Relaxed structures from a DFT study of the gas-phase reaction Ru(chd)(CO)2 + SiH3OH → RuH(OSiH3)(chd)(CO)2; second reactant: a molecular model of a lone silanol, in its smallest model, surface modeled: silica, chd: 1,3-cyclohexadiene

They can include metastable forms and fragments. Learned potentials proposed many of the starting structures.

A free molecule (8 C, 12 H, 3 O, 1 Ru and 1 Si atoms, singlet), relaxed in ωB97X-D3(BJ):
25
pbc="F F F"
Ru 1.041 0.352 -0.011
C 0.645 0.304 2.127
H 1.486 0.46 2.804
C -0.024 1.433 1.519
H 0.29 2.453 1.743
C -0.972 1.118 0.528
H -1.369 1.95 -0.063
C -1.871 -0.096 0.646
H -2.741 0.194 1.26
H -2.258 -0.348 -0.35
C -1.139 -1.305 1.251
H -1.666 -1.686 2.143
H -1.098 -2.12 0.517
C 0.277 -0.965 1.659
H 0.902 -1.808 1.972
C 2.541 -0.808 -0.44
O 3.385 -1.526 -0.678
C 1.3 1.658 -1.395
O 1.459 2.507 -2.135
H 2.217 1.244 0.593
O 0.055 -1.051 -1.269
Si -0.472 -0.612 -2.722
H -1.205 -1.726 -3.392
H -1.41 0.562 -2.661
H 0.629 -0.184 -3.647

The reactants' complex (8 C, 12 H, 3 O, 1 Ru and 1 Si atoms, singlet), relaxed in ωB97X-D3(BJ):
25
pbc="F F F"
Ru 0.139 -0.43 -0.695
C 0.912 0.346 1.161
H 1.732 -0.179 1.657
C -0.445 -0.072 1.354
H -0.689 -0.886 2.04
C -1.399 0.58 0.513
H -2.409 0.157 0.52
C -1.32 2.086 0.308
H -1.935 2.365 -0.561
H -1.774 2.592 1.178
C 0.138 2.542 0.114
H 0.425 3.274 0.889
H 0.262 3.056 -0.852
C 1.097 1.362 0.177
H 2.131 1.583 -0.106
C 1.724 -1.23 -1.368
O 2.706 -1.688 -1.745
C -0.364 0.508 -2.321
O -0.696 1.056 -3.262
O 0.792 -3.019 1.355
H 1.711 -3.183 1.123
Si -0.23 -2.68 0.073
H -0.941 -1.519 -1.272
H 0.007 -3.734 -0.952
H -1.574 -2.884 0.67
